Relaxed crystal structures

AgCd2InSe4 (I-42m), relaxed in r2SCAN:
{"group": "I-42m", "cell": {"a": 6.148, "c": 12.046}, "sites": [["Ag", "2a", 0, 0, 0], ["In", "2b", 0, 0, 0.5], ["Cd", "4d", 0, 0.5, 0.25], ["Se", "8i", 0.2539, 0.2539, 0.1231]]}
